Relaxed point defects in SbKAc2Te2 (P-3m1)

Each is one defect in a periodic cell, named by the atoms that it adds and removes. Nearby atoms may have rearranged, and its site needn't be the most stable one. Unless it was free, the lattice is the bulk crystal's, which may come from another functional.

K in place of one Te atom (Ac16K9Sb8Te15, charge +1, atomic moments summing to 0.5 μB), loosely relaxed in r2SCAN+rVV10:
48
Lattice="-4.8061 -8.3245 0 -9.6123 0 0 0 0 -24.043" pbc="T T T"
Ac -4.823 -5.556 -22.201
Ac -9.587 -5.53 -22.24
Ac -7.225 -1.409 -22.206
Ac -2.417 -1.394 -22.189
Te -7.262 -6.937 -20.288
Te -9.652 -2.798 -20.278
Te -4.85 -2.789 -20.313
K -11.94 -6.918 -18.27
K -7.227 -4.164 -18.119
K -2.436 -3.697 -17.991
K -4.398 -0.266 -17.988
K -0.374 -0.206 -18.02
Te -4.741 -5.575 -15.979
Te -7.194 -1.33 -15.972
Te -9.631 -5.567 -15.947
Te -2.377 -1.381 -15.665
Ac -12.004 -6.934 -13.959
Ac -7.196 -6.889 -13.969
Ac -9.563 -2.789 -13.968
Ac -4.838 -2.794 -13.976
Sb -14.399 -8.315 -12.071
Sb -12.008 -4.157 -12.086
Sb -7.199 -4.157 -12.05
Sb -4.79 -0.002 -12.089
Ac -9.623 -5.559 -10.078
Ac -4.793 -5.551 -10.067
Ac -7.202 -1.375 -10.069
Ac -2.4 -1.391 -10.096
Te -12.013 -6.932 -8.261
Te -7.212 -6.94 -8.283
Te -9.611 -2.778 -8.285
Te -4.799 -2.767 -8.273
K -7.215 -4.17 -6.053
K -0.008 -0.003 -6.054
K -9.616 -8.318 -6.041
K -2.404 -4.163 -6.041
Te -4.816 -5.559 -3.861
Te -7.221 -1.399 -3.865
Te -9.608 -5.544 -3.832
Te -2.403 -1.385 -3.845
Ac -12.029 -6.939 -2.025
Ac -7.224 -6.942 -2.025
Ac -9.63 -2.764 -2.037
Ac -4.816 -2.766 -2.041
Sb -14.411 -8.318 -0.025
Sb -7.213 -4.163 -0.013
Sb -2.431 -4.178 -0.049
Sb -4.833 -0.01 -0.044

K in place of one Te atom (Ac16K9Sb8Te15, charge +3), loosely relaxed in r2SCAN+rVV10:
48
Lattice="-4.8061 -8.3245 0 -9.6123 0 0 0 0 -24.043" pbc="T T T"
Ac -9.487 -5.464 -22.304
Ac -4.921 -5.511 -22.314
Ac -7.238 -1.521 -22.309
Ac -2.422 -1.396 -22.17
Te -4.872 -2.822 -20.376
Te -7.223 -6.919 -20.326
Te -9.614 -2.779 -20.303
K -11.953 -6.92 -17.952
K -7.224 -4.161 -18.033
K -2.432 -3.668 -17.931
K -4.381 -0.279 -17.933
K -0.399 -0.209 -17.906
Te -4.742 -5.565 -15.963
Te -7.193 -1.332 -15.951
Te -9.63 -5.565 -15.932
Te -2.389 -1.382 -15.613
Ac -12.01 -6.932 -13.867
Ac -7.196 -6.888 -13.917
Ac -9.57 -2.79 -13.914
Ac -4.841 -2.801 -13.921
Sb -14.402 -8.319 -12.037
Sb -12.008 -4.151 -12.044
Sb -7.204 -4.157 -12.015
Sb -4.786 -0.004 -12.048
Ac -9.622 -5.553 -10.05
Ac -2.401 -1.389 -10.058
Ac -4.803 -5.549 -10.048
Ac -7.207 -1.381 -10.045
Te -12.017 -6.935 -8.245
Te -7.209 -6.936 -8.247
Te -9.608 -2.775 -8.245
Te -4.803 -2.774 -8.247
K -14.397 -8.309 -6.139
K -9.637 -8.32 -6.148
K -12.025 -4.186 -6.146
K -7.215 -4.165 -6.126
Te -9.628 -5.56 -3.869
Te -2.407 -1.392 -3.931
Te -4.823 -5.54 -3.847
Te -7.208 -1.394 -3.848
Ac -7.216 -6.975 -2.162
Ac -9.643 -2.766 -2.162
Ac -12.024 -6.933 -2.08
Ac -4.76 -2.75 -2.146
Sb -7.212 -4.169 -0.157
Sb -9.657 -8.3 -0.005
Sb -12.021 -4.195 -0.014
Sb -0.012 -0.007 -0.049

K in place of one Te atom (Ac16K9Sb8Te15, charge +2, atomic moments summing to 0.2 μB), loosely relaxed in r2SCAN+rVV10:
48
Lattice="-4.8061 -8.3245 0 -9.6123 0 0 0 0 -24.043" pbc="T T T"
Ac -9.584 -5.529 -22.222
Ac -4.825 -5.549 -22.188
Ac -7.221 -1.408 -22.197
Ac -2.415 -1.392 -22.17
Te -7.239 -6.936 -20.291
Te -9.636 -2.789 -20.282
Te -4.852 -2.794 -20.332
K -11.963 -6.92 -18.193
K -7.222 -4.166 -18.076
K -2.429 -3.697 -17.966
K -4.406 -0.258 -17.963
K -0.372 -0.21 -17.977
Te -9.635 -5.566 -15.951
Te -4.745 -5.572 -15.979
Te -7.195 -1.332 -15.974
Te -2.383 -1.38 -15.654
Ac -12.006 -6.935 -13.95
Ac -7.197 -6.887 -13.967
Ac -9.564 -2.792 -13.965
Ac -4.841 -2.799 -13.973
Sb -14.401 -8.317 -12.074
Sb -12.007 -4.157 -12.084
Sb -4.79 -0.002 -12.086
Sb -7.202 -4.159 -12.046
Ac -9.624 -5.558 -10.075
Ac -4.798 -5.552 -10.072
Ac -7.206 -1.376 -10.073
Ac -2.401 -1.388 -10.094
Te -12.016 -6.936 -8.257
Te -7.208 -6.939 -8.278
Te -9.61 -2.776 -8.28
Te -4.8 -2.771 -8.275
K -9.619 -8.321 -6.099
K -4.807 -8.32 -6.096
K -7.214 -4.163 -6.099
K -2.408 -4.169 -6.096
Te -2.413 -1.389 -3.862
Te -9.618 -5.551 -3.84
Te -4.819 -5.547 -3.845
Te -7.215 -1.395 -3.837
Ac -7.209 -6.949 -2.071
Ac -9.625 -2.768 -2.07
Ac -4.795 -2.769 -2.07
Ac -12.024 -6.938 -2.046
Sb -9.641 -8.32 -0.023
Sb -7.226 -4.167 -0.015
Sb -2.419 -4.18 -0.028
Sb -0.009 -0.001 -0.036

K in place of one Sb atom (Ac16K9Sb7Te16, charge +2), loosely relaxed in r2SCAN+rVV10:
48
Lattice="-4.8061 -8.3245 0 -9.6123 0 0 0 0 -24.043" pbc="T T T"
Ac -9.612 -5.551 -22.062
Ac -4.804 -5.435 -21.895
Ac -2.515 -1.458 -21.91
Ac -7.121 -1.442 -21.902
Te -7.182 -6.954 -20.268
Te -9.611 -2.751 -20.257
Te -12.025 -6.945 -20.234
Te -4.801 -2.768 -20.077
K -9.608 -8.263 -17.886
K -11.96 -4.191 -17.886
K -7.255 -4.19 -17.887
K -9.607 0 -17.937
Te -9.604 -5.546 -15.798
Te -4.8 -5.546 -15.829
Te -7.202 -1.386 -15.828
Te -2.396 -1.385 -15.829
Ac -12.017 -6.938 -13.967
Ac -7.197 -6.942 -13.967
Ac -9.61 -2.764 -13.967
Ac -4.799 -2.772 -13.971
Sb -14.416 -8.323 -12.03
Sb -9.611 -8.319 -12.02
Sb -12.011 -4.164 -12.018
Sb -7.215 -4.166 -12.023
Ac -9.618 -5.551 -10.067
Ac -4.809 -5.568 -10.099
Ac -7.226 -1.381 -10.1
Ac -2.388 -1.377 -10.1
Te -4.81 -2.776 -8.271
Te -12.03 -6.945 -8.2
Te -7.212 -6.94 -8.202
Te -9.618 -2.772 -8.203
K -7.111 -4.104 -6.191
K -2.502 -4.106 -6.185
K -4.806 -0.112 -6.185
K -0.011 -0.005 -6.089
Te -9.594 -5.534 -4.237
Te -4.804 -5.654 -3.651
Te -2.349 -1.357 -3.705
Te -7.307 -1.329 -3.642
Ac -11.728 -6.769 -2.199
Ac -7.482 -6.797 -2.203
Ac -9.63 -3.073 -2.189
Ac -4.813 -2.777 -1.905
K -4.805 -8.298 -0.652
Sb -9.602 -8.311 -0.007
Sb -12.002 -4.17 -0.005
Sb -7.218 -4.178 -0.007

K in place of one Sb atom (Ac16K9Sb7Te16, charge +3, atomic moments summing to 0.4 μB), loosely relaxed in r2SCAN+rVV10:
48
Lattice="-4.8061 -8.3245 0 -9.6123 0 0 0 0 -24.043" pbc="T T T"
Ac -9.605 -5.551 -22.035
Ac -4.789 -5.397 -21.865
Ac -2.563 -1.491 -21.864
Ac -7.088 -1.447 -21.877
Te -7.149 -6.974 -20.319
Te -12.033 -6.949 -20.266
Te -9.611 -2.724 -20.303
Te -4.825 -2.776 -20.005
K -14.41 -8.323 -17.911
K -9.609 -8.255 -17.857
K -11.954 -4.194 -17.858
K -7.266 -4.195 -17.857
Te -9.602 -5.545 -15.802
Te -4.799 -5.544 -15.836
Te -7.199 -1.386 -15.835
Te -2.396 -1.384 -15.835
Ac -12.012 -6.936 -13.973
Ac -7.196 -6.937 -13.972
Ac -9.605 -2.765 -13.972
Ac -4.798 -2.772 -13.976
Sb -14.414 -8.322 -12.033
Sb -9.611 -8.32 -12.023
Sb -12.011 -4.163 -12.023
Sb -7.214 -4.165 -12.022
Ac -9.621 -5.552 -10.069
Ac -4.81 -5.566 -10.098
Ac -7.225 -1.381 -10.098
Ac -2.388 -1.378 -10.101
Te -4.808 -2.775 -8.273
Te -12.029 -6.944 -8.199
Te -7.215 -6.94 -8.2
Te -9.617 -2.774 -8.201
K -7.108 -4.103 -6.227
K -2.504 -4.104 -6.222
K -4.808 -0.114 -6.222
K -0.01 -0.004 -6.119
Te -9.599 -5.536 -4.28
Te -2.337 -1.35 -3.67
Te -4.8 -5.678 -3.612
Te -7.327 -1.314 -3.598
Ac -11.708 -6.757 -2.21
Ac -7.506 -6.786 -2.242
Ac -9.634 -3.1 -2.221
Ac -4.817 -2.779 -1.931
K -4.829 -8.303 -0.613
Sb -9.588 -8.311 -0.007
Sb -11.997 -4.164 -0.005
Sb -7.218 -4.182 -0.007

K in place of one Sb atom (Ac16K9Sb7Te16, charge +1, atomic moments summing to 0.3 μB), relaxed in r2SCAN+rVV10:
48
Lattice="-4.8061 -8.3245 0 -9.6123 0 0 0 0 -24.043" pbc="T T T"
Sb -2.425 -4.157 -24.01
Sb -7.169 -4.147 -24.006
Sb -4.8 -0.025 -24.01
Ac -9.609 -5.549 -22.138
Ac -4.825 -5.49 -21.933
Ac -7.174 -1.431 -21.943
Ac -2.478 -1.433 -21.92
Te -12.002 -6.932 -20.242
Te -7.227 -6.932 -20.229
Te -9.614 -2.794 -20.226
Te -4.807 -2.774 -20.114
K -14.41 -8.322 -17.982
K -9.612 -8.283 -17.943
K -11.979 -4.184 -17.942
K -7.242 -4.183 -17.942
Te -9.605 -5.547 -15.803
Te -4.797 -5.547 -15.814
Te -7.201 -1.383 -15.814
Te -2.391 -1.382 -15.814
Ac -12.006 -6.933 -13.981
Ac -7.204 -6.932 -13.983
Ac -9.604 -2.774 -13.982
Ac -4.799 -2.772 -13.982
Sb -14.415 -8.323 -12.036
Sb -9.61 -8.318 -12.018
Sb -12.009 -4.163 -12.017
Sb -7.214 -4.165 -12.018
Ac -4.81 -5.568 -10.085
Ac -7.225 -1.381 -10.086
Ac -2.387 -1.376 -10.086
Ac -9.617 -5.551 -10.044
Te -4.807 -2.775 -8.287
Te -12.033 -6.947 -8.208
Te -7.207 -6.943 -8.205
Te -9.617 -2.765 -8.208
K -7.078 -4.085 -6.129
K -2.532 -4.088 -6.123
K -4.807 -0.148 -6.123
K -0.01 -0.004 -6.023
Te -9.602 -5.54 -4.38
Te -4.802 -5.657 -3.604
Te -7.305 -1.33 -3.595
Te -2.316 -1.337 -3.609
Ac -7.591 -6.711 -2.152
Ac -11.619 -6.711 -2.144
Ac -9.609 -3.21 -2.138
Ac -4.805 -2.776 -1.868
K -4.834 -8.31 -0.929

K in place of one Sb atom (Ac16K9Sb7Te16, charge -1, atomic moments summing to 0.3 μB), loosely relaxed in r2SCAN+rVV10:
48
Lattice="-4.8061 -8.3245 0 -9.6123 0 0 0 0 -24.043" pbc="T T T"
K -14.381 -8.265 -23.984
Ac -9.593 -5.55 -22.185
Ac -7.027 -1.518 -21.962
Ac -2.6 -1.508 -21.984
Ac -4.824 -5.322 -21.945
Te -12.052 -6.958 -20.332
Te -7.197 -6.957 -20.275
Te -9.619 -2.759 -20.277
Te -4.821 -2.772 -19.917
K -9.601 -0.002 -18.065
K -9.622 -8.215 -17.995
K -11.924 -4.225 -18
K -7.301 -4.209 -17.976
Te -9.606 -5.551 -15.783
Te -4.793 -5.555 -15.834
Te -7.198 -1.381 -15.831
Te -2.386 -1.383 -15.836
Ac -12.028 -6.943 -13.967
Ac -7.195 -6.942 -13.97
Ac -9.611 -2.758 -13.97
Ac -4.803 -2.773 -13.997
Sb -7.209 -4.164 -12.027
Sb -2.403 -4.163 -12.027
Sb -4.805 -0.004 -12.027
Sb 0 -0.001 -12.026
Ac -9.615 -5.555 -10.059
Ac -4.807 -5.567 -10.082
Ac -7.222 -1.385 -10.082
Ac -2.39 -1.385 -10.083
Te -4.815 -2.774 -8.267
Te -12.033 -6.943 -8.218
Te -7.219 -6.943 -8.222
Te -9.624 -2.775 -8.22
K -7.118 -4.118 -6.077
K -2.491 -4.106 -6.056
K -4.797 -0.098 -6.06
K -0.013 -0.006 -5.99
Te -9.588 -5.534 -4.114
Te -4.802 -5.572 -3.777
Te -7.221 -1.378 -3.787
Te -2.383 -1.383 -3.746
Ac -11.814 -6.827 -2.099
Ac -7.382 -6.839 -2.093
Ac -9.608 -2.964 -2.076
Ac -4.829 -2.783 -1.867
Sb -12.026 -4.183 -0.007
Sb -7.21 -4.176 -0.009
Sb -4.818 -0.002 -0.007

K in place of one Ac atom (Ac15K9Sb8Te16, charge -2), relaxed in r2SCAN+rVV10:
48
Lattice="-4.8061 -8.3245 0 -9.6123 0 0 0 0 -24.043" pbc="T T T"
Ac -9.621 -5.564 -22.079
Ac -7.222 -1.393 -22.087
Ac -2.427 -1.382 -22.076
K -4.806 -5.55 -22.048
Te -11.918 -6.999 -20.189
Te -7.294 -6.984 -20.201
Te -9.622 -2.778 -20.214
Te -4.814 -2.666 -20.191
K -4.801 -8.27 -18.19
K -7.161 -4.188 -18.191
K -2.443 -4.187 -18.182
K -9.597 -8.319 -18.094
Te -9.601 -5.533 -15.815
Te -4.796 -5.545 -15.815
Te -7.206 -1.388 -15.822
Te -2.382 -1.39 -15.814
Ac -12.001 -6.938 -14.013
Ac -7.203 -6.935 -14.011
Ac -9.598 -2.769 -14.007
Ac -4.799 -2.765 -14.013
Sb -9.611 -8.323 -12.014
Sb -4.805 -8.32 -12.014
Sb -7.205 -4.163 -12.014
Sb -2.404 -4.162 -12.016
Ac -9.617 -5.553 -10.04
Ac -4.812 -5.551 -10.042
Ac -7.214 -1.388 -10.04
Ac -2.409 -1.388 -10.04
Te -12.026 -6.937 -8.219
Te -7.214 -6.938 -8.217
Te -9.62 -2.777 -8.218
Te -4.814 -2.781 -8.219
K -7.218 -4.16 -5.919
K -2.407 -4.164 -5.922
K -4.812 0 -5.949
K -0.002 -0.004 -5.922
Te -9.611 -5.593 -3.854
Te -7.169 -1.363 -3.854
Te -2.439 -1.362 -3.855
Te -4.807 -5.549 -3.832
Ac -9.62 -2.779 -1.972
Ac -12.056 -6.921 -1.878
Ac -7.2 -6.926 -1.892
Ac -4.817 -2.81 -1.882
Sb -11.961 -4.129 -0.062
Sb -7.267 -4.13 -0.06
Sb -9.615 -0.067 -0.062
Sb -4.815 -0.002 -0.016

K in place of one Ac atom (Ac15K9Sb8Te16, charge -1, atomic moments summing to 0.5 μB), relaxed in r2SCAN+rVV10:
48
Lattice="-4.8061 -8.3245 0 -9.6123 0 0 0 0 -24.043" pbc="T T T"
Ac -9.589 -5.594 -22
K -4.839 -5.561 -22.003
Ac -7.217 -1.395 -22.041
Ac -2.444 -1.342 -21.992
Te -11.93 -6.995 -20.209
Te -7.284 -6.979 -20.154
Te -9.622 -2.777 -20.216
Te -4.817 -2.675 -20.2
K -4.793 -8.281 -18.111
K -7.168 -4.174 -18.11
K -2.439 -4.186 -18.123
K -4.806 0 -18.049
Te -9.604 -5.528 -15.816
Te -4.803 -5.549 -15.812
Te -7.213 -1.392 -15.816
Te -2.379 -1.393 -15.816
Ac -12.003 -6.935 -14.007
Ac -7.206 -6.937 -14.006
Ac -9.603 -2.771 -13.997
Ac -4.796 -2.767 -14.007
Sb -4.805 -8.32 -12.016
Sb -7.205 -4.163 -12.016
Sb -2.403 -4.162 -12.014
Sb -4.806 0.001 -12.014
Ac -4.809 -5.55 -10.061
Ac -9.617 -5.549 -10.056
Ac -7.215 -1.39 -10.056
Ac -2.405 -1.39 -10.056
Te -12.025 -6.938 -8.229
Te -7.213 -6.937 -8.232
Te -9.618 -2.777 -8.218
Te -4.814 -2.781 -8.229
K -9.603 -8.32 -6.016
K -4.819 -8.308 -5.98
K -7.201 -4.18 -5.98
K -2.42 -4.168 -5.979
Te -9.624 -5.593 -3.851
Te -7.164 -1.36 -3.878
Te -4.798 -5.547 -3.796
Te -2.445 -1.372 -3.847
Ac -9.58 -2.762 -2.085
Ac -12.026 -6.955 -1.933
Ac -7.216 -6.933 -1.922
Ac -4.831 -2.778 -1.927
Sb -7.292 -4.131 -0.075
Sb -9.63 -0.083 -0.07
Sb -11.919 -4.106 -0.037
Sb -4.818 -0.005 -0.014

Ac in place of one Te atom (Ac17K8Sb8Te15, charge +1, atomic moments summing to 1.3 μB), loosely relaxed in r2SCAN+rVV10:
48
Lattice="-4.8061 -8.3245 0 -9.6123 0 0 0 0 -24.043" pbc="T T T"
Sb -14.257 -8.229 -23.881
Ac -4.963 -5.076 -22.402
Ac -6.899 -1.765 -22.43
Ac -9.526 -5.502 -22.116
Ac -2.36 -1.361 -22.132
Ac -13.222 -7.659 -20.658
Te -6.943 -6.899 -20.237
Te -9.465 -2.584 -20.235
Te -4.687 -2.673 -20.145
K -7.132 -4.117 -17.988
K -2.351 -4.072 -17.958
K -9.5 -8.308 -17.944
K -0.273 -0.157 -17.535
Te -4.797 -5.564 -15.808
Te -9.6 -5.54 -15.807
Te -7.22 -1.377 -15.807
Te -2.517 -1.453 -15.662
Ac -12.014 -6.937 -13.928
Ac -7.237 -6.935 -13.894
Ac -9.63 -2.8 -13.891
Ac -4.882 -2.819 -13.867
Sb -7.252 -4.186 -11.951
Sb -2.424 -4.18 -11.973
Sb -4.827 -0.009 -11.977
Sb -0.009 -0.005 -11.995
Ac -9.64 -5.566 -9.988
Ac -4.827 -5.565 -10.006
Ac -7.232 -1.395 -10.009
Ac -2.416 -1.394 -10.011
Te -12.04 -6.951 -8.201
Te -7.219 -6.943 -8.189
Te -9.62 -2.779 -8.192
Te -4.819 -2.782 -8.204
K -9.624 -8.298 -6.057
K -11.996 -4.189 -6.058
K -14.374 -8.3 -6.043
K -7.176 -4.143 -6.007
Te -2.367 -1.374 -3.964
Te -9.58 -5.536 -3.847
Te -4.71 -5.536 -3.808
Te -7.148 -1.311 -3.806
Ac -7.14 -6.981 -2.104
Ac -9.611 -2.707 -2.108
Ac -4.714 -2.723 -2.08
Ac -11.926 -6.884 -1.951
Sb -7.341 -4.248 -0.333
Sb -9.481 -8.266 -0.033
Sb -11.896 -4.073 -0.032

Ac in place of one Te atom (Ac17K8Sb8Te15, charge +3), loosely relaxed in r2SCAN+rVV10:
48
Lattice="-4.8061 -8.3245 0 -9.6123 0 0 0 0 -24.043" pbc="T T T"
Ac -2.391 -1.381 -22.272
Ac -9.589 -5.534 -22.246
Ac -4.803 -5.544 -22.219
Ac -7.203 -1.392 -22.227
Te -7.226 -6.927 -20.358
Te -9.618 -2.782 -20.35
Te -4.837 -2.788 -20.403
K -7.213 -4.161 -18.233
K -2.43 -3.535 -18.197
K -4.259 -0.346 -18.201
K -0.511 -0.288 -18.179
Ac -11.96 -6.925 -17.609
Te -4.753 -5.587 -16.026
Te -9.614 -5.547 -16.013
Te -7.22 -1.345 -16.026
Te -2.399 -1.388 -15.673
Ac -7.219 -6.936 -13.922
Ac -9.619 -2.784 -13.917
Ac -4.827 -2.788 -13.933
Ac -12.03 -6.945 -13.795
Sb -7.212 -4.166 -12.066
Sb -2.407 -4.142 -12.059
Sb -4.786 -0.019 -12.064
Sb -0.015 -0.012 -12.056
Ac -9.631 -5.56 -10.023
Ac -4.818 -5.561 -10.023
Ac -7.225 -1.391 -10.023
Ac -2.419 -1.395 -10.009
Te -12.023 -6.943 -8.255
Te -7.217 -6.937 -8.246
Te -9.615 -2.783 -8.248
Te -4.821 -2.785 -8.25
K -12.018 -4.17 -6.03
K -7.211 -4.163 -6.029
K -4.816 0 -6.031
K 0.001 0 -6.029
Te -9.598 -5.541 -3.864
Te -4.813 -5.541 -3.862
Te -7.207 -1.396 -3.862
Te -2.405 -1.386 -3.852
Ac -12.003 -6.931 -2.086
Ac -7.198 -6.936 -2.076
Ac -9.606 -2.766 -2.077
Ac -4.797 -2.769 -2.077
Sb -14.39 -8.305 -0.066
Sb -9.636 -8.313 -0.061
Sb -12.022 -4.184 -0.066
Sb -7.222 -4.163 -0.023

Ac in place of one Te atom (Ac17K8Sb8Te15, charge +5), loosely relaxed in r2SCAN+rVV10:
48
Lattice="-4.8061 -8.3245 0 -9.6123 0 0 0 0 -24.043" pbc="T T T"
Ac -9.52 -5.484 -22.349
Ac -4.943 -5.534 -22.347
Ac -7.266 -1.523 -22.347
Ac -2.441 -1.401 -22.238
Te -4.908 -2.833 -20.399
Te -7.276 -6.924 -20.321
Te -9.644 -2.814 -20.311
K -7.226 -4.166 -18.163
K -2.483 -3.437 -18.077
K -4.196 -0.445 -18.085
K -0.524 -0.287 -18.064
Ac -11.861 -6.868 -17.641
Te -9.651 -5.58 -15.964
Te -4.589 -5.598 -16.045
Te -7.137 -1.19 -16.037
Te -2.341 -1.362 -15.578
Ac -4.779 -2.759 -13.858
Ac -7.191 -6.933 -13.823
Ac -9.596 -2.766 -13.819
Ac -12.016 -6.934 -13.624
Sb -7.174 -4.149 -12.051
Sb -2.377 -4.113 -12.012
Sb -9.613 -0.008 -11.993
Sb -4.746 -0.008 -12.014
Ac -9.596 -5.538 -9.961
Ac -4.804 -5.544 -9.962
Ac -7.204 -1.391 -9.96
Ac -2.405 -1.387 -9.926
Te -11.995 -6.929 -8.247
Te -7.194 -6.922 -8.205
Te -9.593 -2.77 -8.203
Te -4.808 -2.78 -8.207
K -14.389 -8.303 -6.051
K -9.649 -8.317 -6.057
K -12.029 -4.199 -6.055
K -7.223 -4.167 -6.023
Te -9.646 -5.568 -3.86
Te -2.423 -1.399 -3.93
Te -4.843 -5.551 -3.836
Te -7.232 -1.405 -3.842
Ac -7.237 -6.989 -2.158
Ac -9.665 -2.773 -2.162
Ac -12.037 -6.945 -2.082
Ac -4.78 -2.753 -2.15
Sb -7.23 -4.177 -0.17
Sb -0.032 -0.016 -0.052
Sb -9.681 -8.322 -0.013
Sb -2.443 -4.201 -0.021

Ac in place of one Te atom (Ac17K8Sb8Te15, charge -1), relaxed in r2SCAN+rVV10:
48
Lattice="-4.8061 -8.3245 0 -9.6123 0 0 0 0 -24.043" pbc="T T T"
Sb -14.261 -8.227 -23.904
Ac -4.876 -5.123 -22.458
Ac -6.898 -1.656 -22.475
Ac -9.6 -5.547 -22.096
Ac -2.403 -1.394 -22.15
Ac -13.215 -7.649 -20.614
Te -6.959 -6.886 -20.274
Te -9.457 -2.602 -20.275
Te -4.704 -2.684 -20.155
K -9.54 -8.279 -18.061
K -11.955 -4.123 -18.081
K -7.13 -4.114 -18.073
K -0.287 -0.174 -17.573
Te -4.816 -5.57 -15.781
Te -9.595 -5.537 -15.79
Te -7.228 -1.389 -15.778
Te -2.518 -1.457 -15.668
Ac -12.015 -6.937 -13.937
Ac -7.244 -6.935 -13.897
Ac -9.632 -2.803 -13.895
Ac -4.884 -2.819 -13.876
Sb -2.424 -4.18 -11.965
Sb -4.829 -0.011 -11.968
Sb -0.011 -0.005 -11.989
Sb -7.252 -4.185 -11.942
Ac -9.638 -5.567 -9.989
Ac -4.821 -5.565 -10.003
Ac -7.23 -1.392 -10.003
Ac -2.411 -1.396 -10.009
Te -12.039 -6.945 -8.195
Te -7.22 -6.945 -8.189
Te -9.623 -2.782 -8.189
Te -4.821 -2.777 -8.203
K -14.385 -8.308 -5.977
K -9.598 -8.291 -5.981
K -11.982 -4.163 -5.981
K -7.167 -4.145 -5.955
Te -9.553 -5.512 -3.852
Te -4.704 -5.532 -3.868
Te -2.372 -1.374 -3.887
Te -7.136 -1.324 -3.867
Ac -7.119 -6.941 -2.051
Ac -9.573 -2.694 -2.053
Ac -4.751 -2.74 -1.952
Ac -11.92 -6.883 -1.94
Sb -7.371 -4.263 -0.203
Sb -9.454 -8.256 -0.118
Sb -11.876 -4.069 -0.116

Ac in place of one Te atom (Ac17K8Sb8Te15, charge +2, atomic moments summing to 1 μB), loosely relaxed in r2SCAN+rVV10:
48
Lattice="-4.8061 -8.3245 0 -9.6123 0 0 0 0 -24.043" pbc="T T T"
Sb -14.221 -8.198 -23.842
Ac -6.91 -1.644 -22.482
Ac -4.847 -5.129 -22.425
Ac -9.54 -5.518 -22.116
Ac -2.377 -1.376 -22.134
Ac -13.346 -7.755 -20.489
Te -6.966 -6.886 -20.264
Te -9.477 -2.637 -20.261
Te -4.745 -2.659 -20.196
K -7.155 -4.128 -17.953
K -2.393 -4.049 -17.887
K -4.696 -0.018 -17.86
K -0.307 -0.166 -17.421
Te -4.807 -5.559 -15.821
Te -9.608 -5.538 -15.823
Te -7.226 -1.38 -15.822
Te -2.543 -1.467 -15.628
Ac -12.018 -6.936 -13.919
Ac -7.25 -6.932 -13.875
Ac -9.637 -2.807 -13.871
Ac -4.902 -2.827 -13.841
Sb -2.431 -4.182 -11.974
Sb -4.835 -0.011 -11.979
Sb -0.011 -0.003 -12.001
Sb -7.263 -4.191 -11.941
Ac -9.65 -5.57 -9.993
Ac -4.829 -5.568 -10.009
Ac -7.236 -1.393 -10.013
Ac -2.418 -1.394 -10.024
Te -12.04 -6.951 -8.19
Te -7.222 -6.946 -8.187
Te -9.623 -2.779 -8.19
Te -4.813 -2.778 -8.202
K -14.376 -8.302 -6.088
K -9.612 -8.297 -6.101
K -11.985 -4.18 -6.103
K -7.167 -4.14 -6.078
Te -9.535 -5.517 -3.86
Te -2.335 -1.36 -3.915
Te -4.701 -5.527 -3.838
Te -7.131 -1.319 -3.828
Ac -7.11 -6.937 -2.137
Ac -9.557 -2.716 -2.141
Ac -4.696 -2.723 -2.123
Ac -11.901 -6.872 -2.026
Sb -7.319 -4.244 -0.22
Sb -9.446 -8.256 -0.085
Sb -11.862 -4.06 -0.077

Ac in place of one Te atom (Ac17K8Sb8Te15, charge +4, atomic moments summing to 0.2 μB), loosely relaxed in r2SCAN+rVV10:
48
Lattice="-4.8061 -8.3245 0 -9.6123 0 0 0 0 -24.043" pbc="T T T"
Ac -9.54 -5.503 -22.31
Ac -4.85 -5.533 -22.301
Ac -7.219 -1.442 -22.306
Ac -2.402 -1.384 -22.284
Te -4.864 -2.804 -20.414
Te -7.224 -6.92 -20.349
Te -9.615 -2.784 -20.34
K -7.212 -4.161 -18.201
K -2.454 -3.502 -18.167
K -4.235 -0.381 -18.174
K -0.525 -0.295 -18.128
Ac -11.947 -6.918 -17.711
Te -9.653 -5.578 -16.017
Te -4.695 -5.605 -16.037
Te -7.198 -1.283 -16.033
Te -2.391 -1.387 -15.64
Ac -7.223 -6.937 -13.904
Ac -9.617 -2.787 -13.9
Ac -4.817 -2.78 -13.914
Ac -12.035 -6.946 -13.703
Sb -7.205 -4.164 -12.079
Sb -2.402 -4.129 -12.033
Sb -4.773 -0.021 -12.034
Sb -0.027 -0.019 -12.027
Ac -9.611 -5.548 -9.977
Ac -4.835 -5.55 -9.975
Ac -7.225 -1.412 -9.975
Ac -2.422 -1.397 -9.939
Te -12.02 -6.941 -8.261
Te -7.215 -6.932 -8.217
Te -9.61 -2.784 -8.217
Te -4.825 -2.787 -8.219
K -14.403 -8.313 -6.038
K -9.634 -8.318 -6.041
K -12.021 -4.185 -6.04
K -7.213 -4.162 -6.021
Te -9.609 -5.548 -3.879
Te -4.815 -5.538 -3.863
Te -7.207 -1.39 -3.867
Te -2.402 -1.387 -3.887
Ac -12.005 -6.929 -2.103
Ac -7.205 -6.944 -2.129
Ac -9.612 -2.77 -2.131
Ac -4.784 -2.759 -2.123
Sb -14.407 -8.315 -0.085
Sb -9.642 -8.307 -0.059
Sb -12.019 -4.186 -0.065
Sb -7.212 -4.163 -0.093
